Relaxed structures from a DFT study of a regular Si-Si bond near the interface of SiO2 on Si0.5Ge0.5(001) strained to Si

They can include metastable forms and reference structures, such as a clean host or a free molecule. Learned potentials proposed many of the starting structures, and made any amorphous part.

A periodic cell (44 Ge, 6 H, 69 O and 89 Si atoms, charge +1, net moment 1 μB), relaxed in HSE06:
208
Lattice="10.8886 0 0 0 10.8886 0 0.5626 0.159 30.5215" pbc="T T T"
O 2.866 8.153 0.16
O 8.372 2.668 0.279
Si 4.4 4.154 0.619
Si 1.696 7.075 0.589
Si 3.938 9.313 0.632
Si 1.318 1.213 0.698
Si 9.141 9.102 0.742
Si 7.281 1.535 0.763
Si 9.446 3.778 0.848
Si 7.507 7.339 0.771
Si 2.812 5.397 1.88
Ge 5.709 2.792 2.047
Si 8.311 5.489 2.014
Ge 0.135 8.224 1.967
Ge 5.625 8.219 1.95
Si 2.804 10.861 2.013
Si 8.282 10.814 2.123
Ge 0.119 2.622 2.171
Ge 4.208 6.763 3.311
Ge 4.211 1.382 3.356
Si 1.541 4.077 3.389
Ge 9.714 6.788 3.433
Si 1.488 9.54 3.431
Si 7.013 4.15 3.469
Si 6.882 9.547 3.483
Ge 9.626 1.263 3.553
Si 2.886 2.761 4.797
Ge 5.557 5.431 4.841
Si 2.877 8.169 4.757
Si 8.306 8.189 4.803
Si 8.319 2.76 4.86
Ge 0.177 5.388 4.854
Ge 0.145 10.8 4.936
Ge 5.53 10.895 4.872
Ge 1.547 1.376 6.224
Ge 6.962 1.386 6.246
Si 4.193 4.082 6.235
Ge 1.57 6.806 6.217
Ge 6.975 6.819 6.226
Si 4.155 9.51 6.218
Si 9.664 4.064 6.253
Si 9.608 9.482 6.274
Si 8.305 5.403 7.629
Ge 0.149 8.163 7.649
Ge 5.573 8.21 7.643
Si 2.842 10.849 7.639
Ge 0.155 2.738 7.674
Ge 5.584 2.77 7.664
Si 2.872 5.417 7.657
Si 8.288 10.862 7.656
Ge 4.18 1.359 9.018
Ge 9.648 6.765 9.036
Si 1.51 9.524 9.047
Ge 9.631 1.348 9.071
Si 1.547 4.077 9.056
Si 6.985 4.092 9.059
Ge 4.202 6.808 9.066
Si 6.947 9.546 9.055
Si 8.296 8.168 10.405
Si 2.885 2.744 10.459
Si 8.3 2.754 10.486
Ge 5.606 5.417 10.482
Ge 11.036 5.383 10.466
Si 2.849 8.208 10.466
Ge 11.025 10.841 10.486
Ge 5.553 10.892 10.46
Si 9.594 9.48 11.819
Ge 1.562 1.354 11.858
Ge 6.909 1.405 11.886
Si 4.22 4.072 11.869
Si 9.659 4.068 11.885
Ge 1.539 6.779 11.858
Ge 7.006 6.815 11.876
Si 4.163 9.574 11.859
Ge 10.953 8.12 13.225
Ge 5.578 8.245 13.209
Si 8.217 10.799 13.181
Ge 11.065 2.726 13.27
Si 2.914 5.411 13.265
Si 8.341 5.415 13.296
Si 2.864 10.888 13.335
Ge 5.554 2.797 13.389
Ge 9.601 1.246 14.503
Ge 4.265 6.849 14.634
Si 1.46 9.446 14.565
Si 1.591 4.073 14.651
Si 7.017 4.153 14.748
Si 6.91 9.539 14.675
Ge 4.166 1.393 14.835
Ge 9.635 6.78 14.769
Si 10.931 10.722 15.868
Si 8.372 2.659 15.961
Si 2.802 8.168 15.977
Ge 11.13 5.383 16.087
Ge 5.819 5.718 16.131
Si 8.251 8.233 16.088
Si 3.012 2.995 16.227
Ge 5.615 10.883 16.186
O 1.067 0.888 16.581
Si 10.074 3.611 17.237
Si 7.317 1.169 17.421
Si 4.23 4.599 17.361
Si 1.828 6.576 17.398
Si 3.978 9.598 17.371
Si 9.431 9.749 17.366
Si 0.794 2.004 17.725
O 2.285 2.655 17.706
Ge 6.944 7.182 17.794
O 3.068 5.633 17.901
O 8.412 10.93 17.898
H 3.057 10.556 18.041
O 5.023 3.97 18.63
H 9.632 4.02 18.58
O 6.815 2.019 18.713
O 1.104 7.203 18.706
O 9.994 8.946 18.675
Si 5.337 8.558 18.912
O 11.206 1.22 19.05
Si 6.327 3.405 19.39
O 7.549 4.478 19.424
Si 10.64 7.669 19.446
O 9.6 6.415 19.476
Si 8.024 6.022 19.672
O 5.93 9.856 19.737
O 4.766 7.532 20.058
Si 10.932 1.252 20.641
O 5.852 3.105 20.884
O 11.057 8.157 20.924
O 9.346 1.195 21.01
O 0.684 2.622 21.165
Si 5.649 10.415 21.238
O 0.714 10.792 21.249
O 4.656 0.793 21.298
O 7.757 6.322 21.253
O 3.267 2.977 21.522
Si 4.721 2.347 21.747
Si 4.58 7.677 21.667
O 7.054 10.898 21.838
O 1.605 4.979 21.912
Si 10.946 9.453 21.885
O 3.058 7.275 22.014
Si 8.606 0.26 22.12
Si 1.792 3.36 22.07
O 4.948 9.207 22.065
O 9.367 9.723 22.13
O 5.547 6.691 22.49
Si 7.037 6.114 22.696
Si 2.34 6.084 22.835
O 6.995 4.558 23.154
O 5.222 2.531 23.274
O 0.793 9.171 23.282
O 8.742 0.957 23.56
O 1.521 2.831 23.566
O 3.479 5.257 23.63
O 1.346 6.705 23.937
O 7.744 6.961 23.879
Si 6.213 3.501 24.11
H 1.964 3.239 24.314
Si 0.68 8.077 24.459
O 10.04 7.766 24.788
Si 8.1 1.212 25.008
O 7.216 2.563 24.954
O 5.341 4.354 25.175
Si 3.928 5.119 25.161
Si 8.606 7.227 25.219
O 7.199 10.811 25.442
O 2.751 4.212 25.822
O 4.059 6.568 25.843
O 1.391 8.638 25.777
O 9.33 1.447 26.029
O 8.752 5.826 26.035
O 7.962 8.37 26.179
O 5.447 8.831 26.217
Si 6.889 9.557 26.424
H 2.841 10.62 26.389
O 0.783 2.672 26.672
Si 4.557 7.665 26.921
Si 2.162 9.444 26.94
Si 10.175 2.234 27.145
Si 2.054 3.558 27.118
O 9.393 3.617 27.5
Si 8.999 5.194 27.501
O 3.266 8.406 27.56
O 3.153 2.624 27.842
O 5.327 4.161 27.932
O 6.916 10.172 27.933
O 5.427 6.844 28.027
O 1.64 4.755 28.109
O 1.102 9.942 28.065
O 10.211 6.034 28.207
O 5.406 1.467 28.283
O 7.633 5.367 28.344
O 10.365 1.18 28.373
Si 4.596 2.839 28.525
Si 6.049 5.462 28.596
Si 6.175 0.235 29.004
Si 0.603 5.528 29.062
Si 11.027 10.757 29.067
O 9.917 9.743 29.693
O 1.431 6.71 29.793
O 5.115 10.225 29.842
H 7.775 7.252 29.867
O 7.265 0.906 29.987
O 4.422 3.158 30.109
O 10.919 4.486 30.147
H 2.484 2.253 30.226
O 5.775 5.394 30.204
O 0.948 0.319 30.392

A periodic cell (44 Ge, 6 H, 69 O and 89 Si atoms, charge -2), relaxed in HSE06:
208
Lattice="10.8886 0 0 0 10.8886 0 0.5626 0.159 30.5215" pbc="T T T"
O 2.896 8.15 0.136
O 8.401 2.668 0.257
Si 4.427 4.151 0.646
Si 1.724 7.083 0.602
Si 1.358 1.213 0.716
Si 3.957 9.307 0.656
Si 7.313 1.54 0.773
Si 7.54 7.346 0.789
Si 9.173 9.101 0.768
Si 9.466 3.777 0.861
Si 2.835 5.4 1.875
Si 8.346 5.489 2.017
Ge 0.174 8.23 1.976
Ge 5.655 8.227 1.957
Si 2.834 10.857 2.025
Ge 5.751 2.794 2.051
Si 8.312 10.82 2.122
Ge 0.144 2.623 2.168
Ge 4.237 6.764 3.317
Ge 4.25 1.382 3.355
Si 1.574 4.079 3.385
Ge 9.75 6.79 3.438
Si 7.054 4.151 3.478
Si 1.523 9.543 3.452
Si 6.918 9.554 3.489
Ge 9.658 1.263 3.565
Si 2.934 2.773 4.769
Ge 0.219 5.393 4.846
Ge 5.59 5.423 4.827
Si 2.915 8.176 4.753
Si 8.345 8.197 4.789
Si 8.362 2.768 4.855
Ge 0.187 10.813 4.94
Ge 5.572 10.9 4.868
Ge 1.612 1.398 6.211
Ge 7.009 1.393 6.246
Si 4.232 4.076 6.234
Ge 1.613 6.812 6.219
Ge 7.017 6.815 6.204
Si 4.199 9.512 6.216
Si 9.712 4.068 6.253
Si 9.648 9.485 6.271
Ge 0.225 2.759 7.649
Si 2.919 5.418 7.636
Si 8.35 5.413 7.602
Ge 0.194 8.179 7.637
Ge 5.629 8.209 7.611
Si 2.901 10.871 7.612
Si 8.337 10.866 7.638
Ge 5.632 2.777 7.655
Ge 4.243 1.354 9.023
Ge 9.703 1.361 9.031
Si 7.04 4.106 9.042
Ge 4.243 6.82 9.04
Ge 9.684 6.776 9.021
Si 7.002 9.534 9.033
Si 1.564 9.564 9.015
Si 1.599 4.097 9.056
Si 2.947 2.758 10.435
Si 8.399 2.776 10.422
Ge 0.195 5.42 10.44
Ge 5.648 5.429 10.438
Si 8.355 8.187 10.4
Si 2.909 8.264 10.405
Ge 5.622 10.856 10.43
Ge 11.077 10.859 10.46
Ge 1.623 1.357 11.845
Ge 7.056 1.361 11.782
Si 4.28 4.089 11.843
Ge 7.038 6.828 11.846
Ge 1.566 6.888 11.796
Si 9.669 9.5 11.823
Si 9.732 4.087 11.866
Si 4.218 9.569 11.858
Si 2.948 5.517 13.13
Ge 5.7 2.749 13.212
Ge 0.262 2.757 13.248
Si 8.381 5.43 13.241
Ge 5.62 8.23 13.221
Si 8.332 10.822 13.188
Ge 11.038 8.21 13.268
Si 2.921 10.883 13.322
Ge 9.738 1.265 14.543
Si 1.685 4.192 14.529
Si 7.03 4.127 14.614
Ge 4.304 6.781 14.616
Si 6.971 9.556 14.647
Ge 4.294 1.432 14.69
Ge 9.628 6.839 14.721
Si 1.553 9.504 14.694
Si 3.609 3.486 15.67
Si 8.406 2.691 15.886
Ge 11.138 5.411 15.962
Si 2.889 8.103 16.033
Si 11.094 10.872 16.036
Ge 5.471 5.218 16.074
Si 8.235 8.24 16.11
Ge 5.635 10.899 16.114
O 1.188 1.083 16.808
Si 10.069 3.697 17.179
Si 7.3 1.226 17.34
Si 1.748 6.53 17.402
Si 4.037 9.619 17.371
Si 9.423 9.811 17.374
Ge 6.767 7.105 17.696
O 8.384 0.106 17.872
Si 0.787 2.187 17.937
Si 3.274 3.862 17.907
H 3.088 10.591 17.982
O 2.753 5.415 18.061
H 9.522 4.221 18.445
O 6.708 2.073 18.61
O 2.125 2.881 18.567
O 0.963 7.233 18.648
O 9.907 9.015 18.734
O 4.664 3.769 18.762
Si 5.397 8.591 18.92
O 10.942 1.317 19.105
Si 6.118 3.378 19.356
O 7.26 4.534 19.405
O 9.46 6.425 19.435
Si 10.506 7.667 19.409
Si 7.85 6.071 19.604
O 5.936 9.86 19.858
O 4.737 7.561 20.054
Si 10.772 1.235 20.688
O 5.791 2.987 20.89
O 10.944 8.092 20.92
O 9.197 1.165 21.102
O 7.71 6.296 21.245
O 0.571 10.745 21.213
O 0.567 2.542 21.32
Si 5.577 10.367 21.343
O 4.555 0.723 21.418
O 3.194 2.921 21.592
Si 4.532 7.633 21.649
Si 4.657 2.292 21.786
Si 10.838 9.396 21.853
O 1.53 4.91 21.969
O 3.008 7.198 21.98
O 6.94 10.865 22.045
Si 1.719 3.292 22.143
O 4.866 9.144 22.143
Si 8.512 0.201 22.209
O 9.265 9.66 22.165
O 5.49 6.636 22.485
Si 6.995 6.085 22.668
Si 2.293 6.037 22.836
O 6.97 4.528 23.146
O 0.731 9.141 23.241
O 5.173 2.52 23.31
O 8.759 0.884 23.647
O 3.44 5.229 23.642
O 1.497 2.804 23.666
O 1.32 6.689 23.943
O 7.69 6.925 23.88
Si 6.189 3.486 24.11
H 1.981 3.232 24.376
Si 0.639 8.066 24.431
O 10 7.752 24.768
O 7.199 2.552 24.956
Si 8.083 1.203 25.06
O 5.335 4.357 25.178
Si 3.917 5.111 25.163
Si 8.568 7.208 25.202
O 7.166 10.818 25.501
O 1.35 8.648 25.743
O 2.755 4.203 25.847
O 4.048 6.567 25.832
O 8.751 5.82 26.034
O 9.303 1.463 26.086
O 7.93 8.353 26.167
O 5.422 8.833 26.246
H 2.837 10.596 26.352
Si 6.871 9.544 26.458
O 0.782 2.677 26.713
Si 4.53 7.654 26.926
Si 2.132 9.438 26.911
Si 10.171 2.246 27.189
Si 2.061 3.559 27.151
O 9.392 3.634 27.522
Si 9.006 5.213 27.511
O 3.22 8.386 27.536
O 3.169 2.627 27.86
O 5.351 4.151 27.932
O 5.397 6.83 28.027
O 1.08 9.963 28.023
O 6.921 10.142 27.968
O 1.655 4.772 28.12
O 10.23 6.049 28.196
O 5.421 1.455 28.275
O 7.633 5.401 28.335
O 10.365 1.191 28.407
Si 4.62 2.831 28.541
Si 6.049 5.462 28.607
Si 6.188 0.232 29.03
Si 0.613 5.545 29.079
Si 11.044 10.762 29.084
O 9.948 9.743 29.705
O 1.442 6.727 29.796
H 7.808 7.27 29.88
O 5.118 10.236 29.855
O 7.286 0.922 29.98
O 4.464 3.153 30.116
O 10.92 4.491 30.134
H 2.527 2.253 30.245
O 5.787 5.394 30.205
O 1.016 0.319 30.365

A periodic cell (88 Ge, 12 H, 138 O and 178 Si atoms, charge +2), relaxed in HSE06:
416
Lattice="10.8886 10.8886 0 -10.8886 10.8886 0 0.5626 0.159 30.5215" pbc="T T T"
O 2.866 8.156 0.143
O -8.024 8.156 0.154
O -2.515 2.665 0.272
O -2.516 13.555 0.276
Si 1.699 7.08 0.592
Si -6.952 9.314 0.637
Si 3.95 9.308 0.616
Si 4.402 15.038 0.631
Si -6.472 15.051 0.628
Si 1.701 17.963 0.597
Si -9.565 12.104 0.703
Si 1.324 12.103 0.709
Si -1.741 19.99 0.746
Si -3.382 7.333 0.78
Si -1.746 9.099 0.752
Si -3.599 12.419 0.777
Si 7.287 12.417 0.766
Si -3.375 18.223 0.775
Si -1.448 3.776 0.857
Si -1.441 14.664 0.852
Si 2.818 5.402 1.874
Ge -5.266 8.216 1.948
Ge 5.626 8.213 1.94
Si 2.816 16.287 1.88
Si -2.581 5.484 2.023
Ge 0.136 8.222 1.969
Si -8.086 10.858 2.018
Si 2.82 10.859 2.001
Ge -5.175 13.673 2.048
Ge 5.711 13.665 2.042
Si -2.574 16.373 2.017
Ge 0.134 19.107 1.967
Si -2.595 10.814 2.131
Si 8.288 10.812 2.122
Ge 0.115 2.617 2.17
Ge 0.122 13.514 2.169
Ge -6.681 6.762 3.319
Ge 4.211 6.766 3.316
Si 1.544 4.071 3.38
Ge -1.174 6.785 3.437
Si -9.404 9.532 3.435
Si 1.498 9.541 3.426
Ge -6.678 12.271 3.36
Ge 4.213 12.266 3.359
Si 1.543 14.962 3.387
Ge -1.175 17.674 3.438
Si -3.884 4.138 3.472
Si -4.005 9.543 3.48
Si 6.881 9.54 3.475
Si -3.873 15.033 3.474
Ge 9.625 12.149 3.561
Ge -1.252 12.156 3.564
Ge 0.18 5.38 4.84
Si -8.021 8.161 4.756
Si -2.585 8.185 4.798
Si 2.877 8.17 4.752
Si -8.008 13.646 4.793
Si 2.88 13.639 4.79
Ge -5.328 16.318 4.831
Ge 0.177 16.27 4.844
Ge 5.549 16.306 4.834
Si -2.59 19.072 4.797
Si -2.58 2.75 4.856
Ge 0.16 10.805 4.926
Ge -5.356 10.889 4.861
Ge 5.532 10.885 4.86
Si -2.566 13.647 4.86
Ge 0.14 21.681 4.927
Si -1.231 4.061 6.239
Ge -3.919 6.805 6.215
Ge 1.569 6.798 6.209
Si -6.735 9.504 6.207
Si 4.157 9.51 6.218
Ge -9.345 12.252 6.219
Ge -3.923 12.266 6.242
Ge 1.556 12.26 6.239
Ge 6.955 12.26 6.248
Si -6.697 14.972 6.227
Si 4.178 14.957 6.234
Ge -3.914 17.7 6.23
Ge 1.565 17.678 6.221
Si -1.272 9.486 6.26
Si -1.221 14.954 6.256
Si -1.289 20.365 6.271
Ge 0.143 2.728 7.646
Si -2.592 5.392 7.611
Si 2.873 5.416 7.642
Ge -5.322 8.196 7.618
Ge 0.147 8.162 7.624
Ge 5.573 8.209 7.634
Si -8.052 10.836 7.62
Si 2.852 10.843 7.644
Si -2.589 10.857 7.641
Ge 5.562 13.635 7.648
Ge -5.306 13.655 7.637
Si -2.58 16.29 7.628
Ge 0.129 19.034 7.631
Si 8.277 10.846 7.651
Ge 0.161 13.632 7.67
Si 2.857 16.282 7.655
Si 1.534 4.07 9.024
Ge -1.254 6.771 9.007
Si -3.934 9.524 9.024
Si 1.51 9.512 9.037
Ge -6.708 12.237 8.989
Ge 4.184 12.23 9.048
Si -3.904 14.967 9.044
Si 6.961 14.965 9.028
Ge 4.196 17.676 9.045
Si 1.501 20.389 9.02
Ge 4.197 6.811 9.06
Si 6.942 9.532 9.07
Ge -1.25 12.237 9.062
Ge 9.617 12.234 9.054
Si 1.537 14.96 9.088
Ge -1.248 17.651 9.055
Ge 0.133 5.386 10.413
Si -2.598 8.159 10.391
Si 8.287 8.161 10.427
Ge -5.329 10.874 10.405
Si -8.013 13.622 10.407
Si 8.258 13.623 10.448
Si 2.826 19.057 10.427
Ge 0.118 21.704 10.44
Si 2.847 8.205 10.46
Ge 0.142 10.834 10.464
Ge 5.555 10.865 10.494
Si -2.584 13.641 10.466
Si 2.884 13.617 10.475
Ge -5.277 16.305 10.451
Ge 0.127 16.275 10.498
Ge 5.597 16.288 10.456
Si -1.294 4.095 11.801
Si 4.207 4.063 11.813
Ge 1.508 6.777 11.825
Si -6.71 9.52 11.772
Si -1.297 9.482 11.798
Si 9.597 9.488 11.832
Ge -9.338 12.222 11.794
Ge -3.959 12.253 11.836
Ge -3.899 6.799 11.851
Si 4.155 9.542 11.899
Ge 1.559 12.215 11.868
Ge 6.918 12.283 11.916
Si -1.261 14.947 11.915
Si 4.226 14.954 11.875
Ge -3.896 17.68 11.89
Ge 1.532 17.677 11.892
Ge 0.099 2.717 13.118
Si 2.897 5.404 13.197
Ge 0.065 8.133 13.204
Ge -5.33 8.222 13.179
Si -8.026 10.82 13.205
Si -2.668 10.788 13.173
Si 8.239 10.795 13.221
Si -2.569 5.41 13.273
Ge 5.569 8.193 13.253
Ge 0.163 13.59 13.259
Ge -5.312 13.676 13.284
Si -2.591 16.294 13.339
Si 2.905 16.279 13.27
Ge 0.056 19.041 13.266
Si 2.858 10.869 13.36
Ge 5.558 13.68 13.409
Si 1.467 4.091 14.495
Ge -1.289 12.115 14.51
Ge 9.632 12.187 14.52
Si 1.442 9.432 14.592
Si -3.984 9.507 14.641
Ge -6.609 12.135 14.644
Si 1.58 14.926 14.646
Ge 4.255 17.724 14.624
Si 1.508 20.375 14.589
Ge -1.293 6.811 14.722
Ge 4.197 6.784 14.654
Si 6.914 9.521 14.69
Si -3.932 14.968 14.761
Si 7.035 15.045 14.766
Ge -1.256 17.659 14.786
Ge 4.162 12.278 14.853
Si 2.544 2.414 15.712
Si 0.027 10.715 15.898
Si 11.058 10.878 15.877
Ge 0.234 5.439 16.023
Si 2.806 8.162 16.005
Si -2.528 13.523 15.96
Si 8.418 13.57 16.017
Si 2.798 19.033 15.987
Ge -5.078 5.72 16.132
Si -2.655 8.238 16.099
Si 8.243 8.212 16.112
Ge 0.235 16.237 16.078
Ge 5.543 5.449 16.179
Ge -5.277 10.822 16.178
Ge 5.638 10.885 16.193
Si 2.99 13.869 16.238
O 1.313 1.323 16.47
O 1.057 11.776 16.596
Si -0.839 14.489 17.249
Si -0.791 3.75 17.297
O 2.661 2.996 17.403
Si 1.757 6.616 17.407
Si -6.93 9.58 17.378
Si 3.981 9.618 17.378
Si -1.498 9.77 17.392
Si 9.487 9.793 17.385
Si -3.617 12.059 17.394
Si 7.336 12.065 17.443
Si 4.223 15.476 17.352
Si 1.811 17.43 17.389
Si 3.878 4.38 17.657
Si 0.778 12.889 17.743
O 2.265 13.548 17.726
Si 0.985 2.34 17.804
Ge 6.82 7.079 17.76
Ge -3.976 7.193 17.8
O -2.536 10.942 17.911
O 8.481 10.975 17.916
O 3.068 16.517 17.902
H -7.86 10.568 18.001
H 3.047 10.579 18.023
O 2.832 5.535 18.059
O 5.022 14.838 18.614
H -1.296 14.909 18.586
H -1.167 4.116 18.67
O 1.011 7.28 18.673
O -0.992 8.99 18.738
O -4.196 12.909 18.657
O 6.83 12.903 18.741
O 1.077 18.043 18.701
O -0.821 19.881 18.677
O -6.075 14.748 18.845
Si 5.304 8.541 18.911
Si -5.572 8.567 18.938
O 0.716 1.379 19.048
O 0.3 12.098 19.065
O -3.34 4.482 19.402
Si -4.63 14.245 19.443
Si 6.322 14.298 19.391
O -3.457 15.361 19.382
O -1.366 17.347 19.421
Si -0.262 18.546 19.433
O -1.326 6.435 19.49
Si -0.318 7.712 19.474
Si -2.903 6.036 19.68
O 5.973 9.825 19.697
Si -2.929 16.897 19.651
O -5.003 9.873 19.765
O -6.132 7.529 20.074
O 4.736 7.543 20.083
Si 0.217 1.27 20.632
Si 0.033 12.131 20.657
O 0.14 8.164 20.949
O 9.501 12.102 20.903
O 5.845 14.023 20.886
O 0.167 19.015 20.913
O -1.554 12.074 21.024
O -4.953 13.9 20.962
O 0.788 2.631 21.235
Si 5.727 10.431 21.189
O -10.067 10.753 21.157
O 0.678 13.5 21.179
O -3.135 17.152 21.244
O -3.16 6.313 21.262
Si -5.253 10.396 21.286
O 0.707 10.787 21.269
O 4.71 11.678 21.255
O -6.253 11.659 21.39
O 3.265 13.826 21.528
O -7.544 13.903 21.558
Si -6.319 7.654 21.686
Si 4.621 7.71 21.7
O 7.153 10.967 21.688
Si 4.732 13.225 21.74
Si -6.125 13.209 21.834
Si 0.117 20.336 21.845
O 1.675 5.015 21.928
Si 0.052 9.456 21.923
O -3.838 10.878 21.856
O 1.608 15.843 21.922
Si 8.693 11.212 22.029
O 3.045 18.145 22.016
Si 1.881 3.406 22.137
O 3.098 7.342 22.087
O -5.942 9.177 22.099
O 5.069 9.229 22.063
O 9.44 9.782 22.076
Si 1.795 14.225 22.085
O -1.522 9.734 22.186
Si -2.291 11.155 22.15
O -5.36 6.658 22.501
O 5.577 6.696 22.498
Si -3.865 6.099 22.714
Si -3.83 16.988 22.709
Si 2.335 16.953 22.847
Si 2.384 6.124 22.878
O -3.89 4.541 23.157
O -3.887 15.44 23.184
O 0.84 20.063 23.245
O 0.805 9.166 23.306
O 5.239 13.39 23.265
O -5.645 13.409 23.357
O 8.772 11.915 23.47
O 1.611 2.878 23.626
O -2.173 11.883 23.573
O 1.529 13.696 23.58
O 3.476 16.132 23.64
O 3.517 5.279 23.658
O -3.161 6.956 23.888
O 1.335 17.59 23.932
O -3.093 17.848 23.859
O 1.365 6.709 23.969
Si 6.219 14.367 24.111
Si -4.652 14.401 24.175
H 1.96 14.107 24.334
H 2.018 3.302 24.387
Si 0.706 18.985 24.445
Si 0.678 8.075 24.489
O -0.856 7.748 24.768
O -0.83 18.711 24.773
O 7.234 13.431 24.939
Si -2.784 12.105 25.044
Si 8.151 12.1 24.951
O -3.65 13.471 25.023
Si 3.95 5.146 25.2
Si -2.289 7.221 25.226
O 5.339 15.211 25.17
O -5.523 15.274 25.215
Si 3.932 15.989 25.173
Si -2.246 18.124 25.213
O 7.279 10.786 25.372
O -3.689 10.812 25.451
O 1.437 19.555 25.741
O 2.768 4.238 25.843
O 1.365 8.63 25.817
O 2.75 15.089 25.826
O 4.079 17.44 25.845
O 4.072 6.604 25.855
O -2.143 5.819 26.034
O -1.539 12.316 26.045
O 9.393 12.341 25.952
O -2.084 16.721 26.015
O -2.917 8.375 26.179
O 7.975 8.359 26.174
O -5.433 8.821 26.218
O 5.474 8.854 26.207
Si -3.997 9.556 26.438
Si 6.925 9.571 26.4
H -8.008 10.624 26.423
H 2.815 10.633 26.357
O 0.808 2.68 26.67
O 0.788 13.555 26.681
Si -6.318 7.651 26.927
Si 4.581 7.7 26.933
Si -8.704 9.444 26.945
Si 2.159 9.463 26.951
Si -0.693 2.225 27.116
Si 2.073 3.563 27.139
Si 2.058 14.44 27.132
Si -0.706 13.121 27.164
O -1.495 3.597 27.465
Si -1.884 5.176 27.496
O -1.493 14.507 27.489
Si -1.871 16.089 27.492
O -7.616 8.386 27.556
O 3.289 8.448 27.559
O -7.71 13.513 27.839
O 3.159 13.505 27.843
O -3.973 10.171 27.941
O 6.948 10.216 27.891
O 5.328 15.048 27.933
O -5.555 15.068 27.934
O -5.442 6.836 28.029
O 5.441 6.867 28.034
O 1.1 20.813 28.048
O 1.656 4.75 28.135
O 1.115 9.967 28.081
O 1.648 15.641 28.115
O -0.664 6.015 28.186
O -0.661 16.925 28.2
O -3.246 5.344 28.344
O 10.361 12.045 28.328
O -5.458 12.367 28.285
O 5.41 12.356 28.285
O -3.249 16.276 28.309
O -0.522 12.077 28.396
Si -6.272 13.737 28.532
Si 4.599 13.725 28.534
Si 6.059 16.339 28.606
Si -4.827 16.366 28.599
Si -4.709 11.126 29.018
Si 6.192 11.125 28.995
Si 0.605 5.527 29.073
Si 0.139 10.762 29.092
Si 11.033 10.751 29.055
Si 0.61 16.416 29.071
O -0.969 9.737 29.697
O 9.928 9.743 29.693
O 1.427 6.718 29.792
O -5.781 10.232 29.842
O 5.143 10.196 29.813
O 1.44 17.597 29.795
H -3.11 7.244 29.874
H -3.101 18.136 29.868
O -3.616 11.786 29.998
O 7.275 11.792 29.982
O 0.019 4.491 30.15
O 4.418 14.048 30.112
O -6.451 14.058 30.11
O 0.024 15.372 30.141
H 2.475 13.133 30.218
O -5.088 16.287 30.206
O 5.786 16.272 30.209
H 2.508 2.27 30.254
O -9.922 11.229 30.356
O 0.94 11.206 30.419
